Relaxed surfaces of Fe4Ni5Zn (Pmmm)

Miller indices refer to the conventional cell with roughly a = 2.5 Å, b = 3.6 Å, c = 12.7 Å. A slab's termination, or an adsorbate's site, needn't be the most stable one. Unless it was free, the lattice is the bulk crystal's, which may come from another functional.

A (110) slab with C added as an adsorbate (CFe40Ni50Zn10, net moment 149 μB), relaxed in r2SCAN with the first 60 atoms held:
101
Lattice="8.6346 0 0 0 12.7357 0 0 0 22.3482" pbc="T T F"
Zn 3.011 6.368 5.623
Zn 7.329 6.368 5.623
Fe 2.98 1.238 5.773
Fe 7.297 1.238 5.773
Fe 3.02 3.795 5.834
Fe 7.338 3.795 5.834
Fe 3.02 8.941 5.834
Fe 7.338 8.941 5.834
Fe 2.98 11.498 5.773
Fe 7.297 11.498 5.773
Ni 0.797 0 5.875
Ni 5.114 0 5.875
Ni 0.815 2.523 5.908
Ni 5.132 2.523 5.908
Ni 0.847 5.08 5.912
Ni 5.164 5.08 5.912
Ni 0.847 7.656 5.912
Ni 5.164 7.656 5.912
Ni 0.815 10.212 5.908
Ni 5.132 10.212 5.908
Ni 3.44 0 7.83
Ni 7.757 0 7.83
Ni 3.443 2.518 7.834
Ni 7.761 2.518 7.834
Ni 3.484 5.066 7.846
Ni 7.801 5.066 7.846
Ni 3.484 7.669 7.846
Ni 7.801 7.669 7.846
Ni 3.443 10.218 7.834
Ni 7.761 10.218 7.834
Fe 1.291 1.229 7.902
Fe 5.608 1.229 7.902
Fe 1.311 3.777 7.91
Fe 5.628 3.777 7.91
Zn 1.371 6.368 7.899
Zn 5.688 6.368 7.899
Fe 1.311 8.959 7.91
Fe 5.628 8.959 7.91
Fe 1.291 11.507 7.902
Fe 5.608 11.507 7.902
Ni 2.01 0 9.924
Ni 6.327 0 9.924
Fe 4.169 1.24 9.924
Fe 8.486 1.24 9.924
Ni 2.01 2.513 9.924
Ni 6.327 2.513 9.924
Fe 4.169 3.766 9.924
Fe 8.486 3.766 9.924
Ni 2.01 5.057 9.924
Ni 6.327 5.057 9.924
Zn 4.169 6.368 9.924
Zn 8.486 6.368 9.924
Ni 2.01 7.679 9.924
Ni 6.327 7.679 9.924
Fe 4.169 8.97 9.924
Fe 8.486 8.97 9.924
Ni 2.01 10.222 9.924
Ni 6.327 10.222 9.924
Fe 4.169 11.496 9.924
Fe 8.486 11.496 9.924
Fe 7.054 1.223 11.943
Fe 7.04 3.778 11.931
Zn 6.972 6.373 11.946
Fe 2.717 8.947 11.927
Fe 7.034 8.966 11.944
Fe 2.739 11.515 11.935
Ni 4.893 0.001 12.005
Fe 2.725 1.26 11.959
Ni 0.564 2.524 12.005
Ni 4.898 2.519 12.012
Fe 2.703 3.763 11.954
Ni 0.539 5.071 11.993
Ni 4.858 5.067 11.999
Zn 2.658 6.356 11.956
Ni 0.543 7.663 11.995
Ni 4.859 7.671 11.998
Ni 0.594 10.214 12.017
Ni 4.889 10.216 12.003
Fe 7.05 11.502 11.957
Ni 0.592 12.734 12.019
Ni 7.527 2.526 13.936
Ni 3.212 5.087 13.95
Ni 7.51 5.1 13.93
Ni 3.191 7.659 13.933
Ni 7.51 7.656 13.938
Ni 3.195 10.2 13.925
Fe 5.428 1.202 14.039
Ni 3.342 2.518 14.04
Fe 5.389 3.819 13.997
Fe 1.017 8.903 14.012
Fe 5.34 8.959 14.007
Ni 7.574 10.207 13.952
Ni 3.251 12.721 13.965
Ni 7.593 12.728 13.974
Fe 1.062 1.271 14.085
Fe 0.996 3.82 14.071
Fe 1.062 11.489 14.06
Fe 5.387 11.47 14.062
Zn 1.032 6.36 14.218
Zn 5.341 6.386 14.221
C 1.879 2.572 15.058

A (110) slab with C added as an adsorbate (CFe40Ni50Zn10, net moment 149 μB), relaxed in r2SCAN with the first 60 atoms held:
101
Lattice="8.6346 0 0 0 12.7357 0 0 0 22.3482" pbc="T T F"
Zn 3.011 6.368 5.623
Zn 7.329 6.368 5.623
Fe 2.98 1.238 5.773
Fe 7.297 1.238 5.773
Fe 3.02 3.795 5.834
Fe 7.338 3.795 5.834
Fe 3.02 8.941 5.834
Fe 7.338 8.941 5.834
Fe 2.98 11.498 5.773
Fe 7.297 11.498 5.773
Ni 0.797 0 5.875
Ni 5.114 0 5.875
Ni 0.815 2.523 5.908
Ni 5.132 2.523 5.908
Ni 0.847 5.08 5.912
Ni 5.164 5.08 5.912
Ni 0.847 7.656 5.912
Ni 5.164 7.656 5.912
Ni 0.815 10.212 5.908
Ni 5.132 10.212 5.908
Ni 3.44 0 7.83
Ni 7.757 0 7.83
Ni 3.443 2.518 7.834
Ni 7.761 2.518 7.834
Ni 3.484 5.066 7.846
Ni 7.801 5.066 7.846
Ni 3.484 7.669 7.846
Ni 7.801 7.669 7.846
Ni 3.443 10.218 7.834
Ni 7.761 10.218 7.834
Fe 1.291 1.229 7.902
Fe 5.608 1.229 7.902
Fe 1.311 3.777 7.91
Fe 5.628 3.777 7.91
Zn 1.371 6.368 7.899
Zn 5.688 6.368 7.899
Fe 1.311 8.959 7.91
Fe 5.628 8.959 7.91
Fe 1.291 11.507 7.902
Fe 5.608 11.507 7.902
Ni 2.01 0 9.924
Ni 6.327 0 9.924
Fe 4.169 1.24 9.924
Fe 8.486 1.24 9.924
Ni 2.01 2.513 9.924
Ni 6.327 2.513 9.924
Fe 4.169 3.766 9.924
Fe 8.486 3.766 9.924
Ni 2.01 5.057 9.924
Ni 6.327 5.057 9.924
Zn 4.169 6.368 9.924
Zn 8.486 6.368 9.924
Ni 2.01 7.679 9.924
Ni 6.327 7.679 9.924
Fe 4.169 8.97 9.924
Fe 8.486 8.97 9.924
Ni 2.01 10.222 9.924
Ni 6.327 10.222 9.924
Fe 4.169 11.496 9.924
Fe 8.486 11.496 9.924
Fe 7.066 1.204 11.929
Fe 7.04 3.787 11.924
Zn 6.944 6.399 11.919
Fe 2.714 8.925 11.92
Fe 2.748 11.507 11.922
Ni 0.619 0.029 12.034
Fe 2.746 1.253 11.95
Ni 0.539 2.523 11.973
Ni 4.932 2.499 12.005
Fe 2.684 3.719 11.962
Ni 0.506 5.109 11.965
Zn 2.663 6.305 12.011
Ni 0.545 7.669 11.996
Ni 4.842 7.667 12.007
Fe 7.036 8.987 11.95
Ni 0.612 10.229 12.028
Ni 4.886 10.206 11.993
Fe 7.069 11.501 11.968
Ni 4.91 12.719 12
Ni 4.835 5.049 12.053
Ni 7.506 2.506 13.927
Ni 7.384 5.199 13.918
Ni 3.148 7.663 13.945
Ni 7.464 7.666 13.931
Ni 3.191 10.181 13.912
Ni 3.311 12.694 13.948
Ni 7.708 0.019 13.988
Fe 5.551 1.108 14.047
Ni 3.563 2.364 14.013
Fe 5.452 3.786 14.029
Fe 0.709 3.934 13.985
Fe 0.997 8.921 14.021
Fe 5.34 8.954 14.004
Ni 7.624 10.236 13.966
Fe 1.221 1.494 14.085
Ni 3.121 4.887 14.083
Fe 5.434 11.423 14.054
Fe 1.135 11.561 14.057
Zn 1.007 6.392 14.216
Zn 5.221 6.372 14.241
C 2.212 3.289 14.665

A (110) slab with C added as an adsorbate (CFe40Ni50Zn10, net moment 148.7 μB), relaxed in r2SCAN with the first 60 atoms held:
101
Lattice="8.6346 0 0 0 12.7357 0 0 0 22.3482" pbc="T T F"
Zn 3.011 6.368 5.623
Zn 7.329 6.368 5.623
Fe 2.98 1.238 5.773
Fe 7.297 1.238 5.773
Fe 3.02 3.795 5.834
Fe 7.338 3.795 5.834
Fe 3.02 8.941 5.834
Fe 7.338 8.941 5.834
Fe 2.98 11.498 5.773
Fe 7.297 11.498 5.773
Ni 0.797 0 5.875
Ni 5.114 0 5.875
Ni 0.815 2.523 5.908
Ni 5.132 2.523 5.908
Ni 0.847 5.08 5.912
Ni 5.164 5.08 5.912
Ni 0.847 7.656 5.912
Ni 5.164 7.656 5.912
Ni 0.815 10.212 5.908
Ni 5.132 10.212 5.908
Ni 3.44 0 7.83
Ni 7.757 0 7.83
Ni 3.443 2.518 7.834
Ni 7.761 2.518 7.834
Ni 3.484 5.066 7.846
Ni 7.801 5.066 7.846
Ni 3.484 7.669 7.846
Ni 7.801 7.669 7.846
Ni 3.443 10.218 7.834
Ni 7.761 10.218 7.834
Fe 1.291 1.229 7.902
Fe 5.608 1.229 7.902
Fe 1.311 3.777 7.91
Fe 5.628 3.777 7.91
Zn 1.371 6.368 7.899
Zn 5.688 6.368 7.899
Fe 1.311 8.959 7.91
Fe 5.628 8.959 7.91
Fe 1.291 11.507 7.902
Fe 5.608 11.507 7.902
Ni 2.01 0 9.924
Ni 6.327 0 9.924
Fe 4.169 1.24 9.924
Fe 8.486 1.24 9.924
Ni 2.01 2.513 9.924
Ni 6.327 2.513 9.924
Fe 4.169 3.766 9.924
Fe 8.486 3.766 9.924
Ni 2.01 5.057 9.924
Ni 6.327 5.057 9.924
Zn 4.169 6.368 9.924
Zn 8.486 6.368 9.924
Ni 2.01 7.679 9.924
Ni 6.327 7.679 9.924
Fe 4.169 8.97 9.924
Fe 8.486 8.97 9.924
Ni 2.01 10.222 9.924
Ni 6.327 10.222 9.924
Fe 4.169 11.496 9.924
Fe 8.486 11.496 9.924
Fe 2.731 1.235 11.944
Fe 2.709 3.777 11.945
Fe 7.039 3.768 11.943
Fe 2.721 8.959 11.937
Fe 7.037 8.963 11.937
Fe 2.733 11.506 11.944
Ni 0.587 0.004 12.015
Fe 7.047 1.238 11.956
Ni 0.575 2.521 12.017
Ni 4.894 2.516 11.995
Ni 0.543 5.068 11.996
Ni 4.86 5.068 11.992
Zn 2.659 6.368 11.951
Zn 6.978 6.366 11.952
Ni 0.545 7.666 11.992
Ni 4.862 7.669 11.996
Ni 0.585 10.215 12.009
Ni 4.901 10.217 12.006
Fe 7.056 11.512 11.957
Ni 4.896 12.733 12
Ni 3.28 2.523 13.942
Ni 3.219 5.093 13.938
Ni 7.532 5.098 13.936
Ni 3.213 7.657 13.939
Ni 7.528 7.657 13.936
Ni 3.237 10.203 13.939
Ni 7.571 10.203 13.947
Fe 5.399 1.214 14.044
Ni 7.497 2.526 14.039
Fe 5.356 3.804 13.983
Fe 1.039 8.918 14.002
Fe 5.356 8.944 14.007
Ni 3.254 12.725 13.963
Ni 7.599 12.722 13.978
Fe 1.136 1.234 14.102
Fe 1.1 3.826 14.066
Fe 1.079 11.476 14.057
Fe 5.399 11.496 14.053
Zn 1.05 6.368 14.215
Zn 5.368 6.374 14.21
C 0.347 2.516 15.059

A (110) slab with O added as an adsorbate (Fe40Ni50OZn10, net moment 150.8 μB), relaxed in r2SCAN with the first 60 atoms held:
101
Lattice="8.6346 0 0 0 12.7357 0 0 0 22.3482" pbc="T T F"
Zn 3.011 6.368 5.623
Zn 7.329 6.368 5.623
Fe 2.98 1.238 5.773
Fe 7.297 1.238 5.773
Fe 3.02 3.795 5.834
Fe 7.338 3.795 5.834
Fe 3.02 8.941 5.834
Fe 7.338 8.941 5.834
Fe 2.98 11.498 5.773
Fe 7.297 11.498 5.773
Ni 0.797 0 5.875
Ni 5.114 0 5.875
Ni 0.815 2.523 5.908
Ni 5.132 2.523 5.908
Ni 0.847 5.08 5.912
Ni 5.164 5.08 5.912
Ni 0.847 7.656 5.912
Ni 5.164 7.656 5.912
Ni 0.815 10.212 5.908
Ni 5.132 10.212 5.908
Ni 3.44 0 7.83
Ni 7.757 0 7.83
Ni 3.443 2.518 7.834
Ni 7.761 2.518 7.834
Ni 3.484 5.066 7.846
Ni 7.801 5.066 7.846
Ni 3.484 7.669 7.846
Ni 7.801 7.669 7.846
Ni 3.443 10.218 7.834
Ni 7.761 10.218 7.834
Fe 1.291 1.229 7.902
Fe 5.608 1.229 7.902
Fe 1.311 3.777 7.91
Fe 5.628 3.777 7.91
Zn 1.371 6.368 7.899
Zn 5.688 6.368 7.899
Fe 1.311 8.959 7.91
Fe 5.628 8.959 7.91
Fe 1.291 11.507 7.902
Fe 5.608 11.507 7.902
Ni 2.01 0 9.924
Ni 6.327 0 9.924
Fe 4.169 1.24 9.924
Fe 8.486 1.24 9.924
Ni 2.01 2.513 9.924
Ni 6.327 2.513 9.924
Fe 4.169 3.766 9.924
Fe 8.486 3.766 9.924
Ni 2.01 5.057 9.924
Ni 6.327 5.057 9.924
Zn 4.169 6.368 9.924
Zn 8.486 6.368 9.924
Ni 2.01 7.679 9.924
Ni 6.327 7.679 9.924
Fe 4.169 8.97 9.924
Fe 8.486 8.97 9.924
Ni 2.01 10.222 9.924
Ni 6.327 10.222 9.924
Fe 4.169 11.496 9.924
Fe 8.486 11.496 9.924
Fe 7.054 1.218 11.934
Fe 7.04 3.781 11.925
Zn 2.653 6.369 11.942
Zn 6.973 6.374 11.942
Fe 2.713 8.952 11.927
Fe 7.029 8.965 11.941
Fe 2.731 11.507 11.932
Ni 0.589 0 12.03
Fe 2.731 1.248 11.964
Ni 0.579 2.523 12.034
Ni 4.891 2.518 12.022
Fe 2.71 3.77 11.96
Ni 0.544 5.066 12.015
Ni 4.859 5.07 11.993
Ni 0.537 7.669 11.993
Ni 4.858 7.672 11.999
Ni 0.586 10.212 12.011
Ni 4.887 10.215 12.004
Fe 7.048 11.495 11.95
Ni 4.894 12.73 12.004
Ni 7.489 2.529 13.913
Ni 3.207 5.123 13.922
Ni 7.503 5.1 13.929
Ni 3.186 7.662 13.932
Ni 7.501 7.658 13.934
Ni 3.197 10.198 13.926
Ni 7.556 10.201 13.948
Ni 3.251 12.691 13.949
Fe 5.398 1.202 14.037
Ni 3.324 2.525 14.034
Fe 5.357 3.824 13.994
Fe 1.012 8.915 14.011
Fe 5.33 8.956 14.012
Ni 7.562 12.723 13.968
Fe 1.039 1.221 14.118
Fe 0.983 3.84 14.098
Fe 1.043 11.47 14.06
Fe 5.382 11.463 14.069
Zn 1.022 6.379 14.211
Zn 5.341 6.388 14.226
O 1.808 2.552 15.165

A (110) slab with O added as an adsorbate (Fe40Ni50OZn10, net moment 150.9 μB), relaxed in r2SCAN with the first 60 atoms held:
101
Lattice="8.6346 0 0 0 12.7357 0 0 0 22.3482" pbc="T T F"
Zn 3.011 6.368 5.623
Zn 7.329 6.368 5.623
Fe 2.98 1.238 5.773
Fe 7.297 1.238 5.773
Fe 3.02 3.795 5.834
Fe 7.338 3.795 5.834
Fe 3.02 8.941 5.834
Fe 7.338 8.941 5.834
Fe 2.98 11.498 5.773
Fe 7.297 11.498 5.773
Ni 0.797 0 5.875
Ni 5.114 0 5.875
Ni 0.815 2.523 5.908
Ni 5.132 2.523 5.908
Ni 0.847 5.08 5.912
Ni 5.164 5.08 5.912
Ni 0.847 7.656 5.912
Ni 5.164 7.656 5.912
Ni 0.815 10.212 5.908
Ni 5.132 10.212 5.908
Ni 3.44 0 7.83
Ni 7.757 0 7.83
Ni 3.443 2.518 7.834
Ni 7.761 2.518 7.834
Ni 3.484 5.066 7.846
Ni 7.801 5.066 7.846
Ni 3.484 7.669 7.846
Ni 7.801 7.669 7.846
Ni 3.443 10.218 7.834
Ni 7.761 10.218 7.834
Fe 1.291 1.229 7.902
Fe 5.608 1.229 7.902
Fe 1.311 3.777 7.91
Fe 5.628 3.777 7.91
Zn 1.371 6.368 7.899
Zn 5.688 6.368 7.899
Fe 1.311 8.959 7.91
Fe 5.628 8.959 7.91
Fe 1.291 11.507 7.902
Fe 5.608 11.507 7.902
Ni 2.01 0 9.924
Ni 6.327 0 9.924
Fe 4.169 1.24 9.924
Fe 8.486 1.24 9.924
Ni 2.01 2.513 9.924
Ni 6.327 2.513 9.924
Fe 4.169 3.766 9.924
Fe 8.486 3.766 9.924
Ni 2.01 5.057 9.924
Ni 6.327 5.057 9.924
Zn 4.169 6.368 9.924
Zn 8.486 6.368 9.924
Ni 2.01 7.679 9.924
Ni 6.327 7.679 9.924
Fe 4.169 8.97 9.924
Fe 8.486 8.97 9.924
Ni 2.01 10.222 9.924
Ni 6.327 10.222 9.924
Fe 4.169 11.496 9.924
Fe 8.486 11.496 9.924
Fe 2.721 1.22 11.934
Fe 2.698 3.793 11.938
Zn 2.654 6.38 11.944
Zn 6.971 6.366 11.938
Fe 2.71 8.964 11.936
Fe 7.026 8.956 11.932
Fe 2.728 11.49 11.939
Fe 7.047 11.515 11.943
Ni 0.592 0.002 12.039
Fe 7.049 1.247 11.962
Ni 4.882 2.517 11.985
Fe 7.035 3.763 11.956
Ni 0.548 5.069 12.013
Ni 4.855 5.07 11.991
Ni 0.536 7.672 11.994
Ni 4.856 7.669 12.001
Ni 0.57 10.215 12.007
Ni 4.898 10.214 12.013
Ni 4.895 12.732 12.002
Ni 0.587 2.524 12.055
Ni 3.228 2.52 13.901
Ni 3.164 5.094 13.925
Ni 7.481 5.127 13.926
Ni 3.176 7.665 13.936
Ni 7.487 7.656 13.93
Ni 3.203 10.203 13.941
Ni 7.523 10.2 13.934
Ni 3.205 12.725 13.945
Fe 5.355 1.221 14.04
Ni 7.431 2.525 14.049
Fe 5.315 3.801 13.981
Fe 0.998 8.931 14.008
Fe 5.321 8.944 14.02
Ni 7.532 12.69 13.964
Fe 1.006 3.838 14.118
Fe 1.037 11.461 14.076
Fe 5.344 11.489 14.07
Fe 1.037 1.219 14.162
Zn 1.015 6.386 14.214
Zn 5.315 6.373 14.219
O 0.312 2.535 15.242
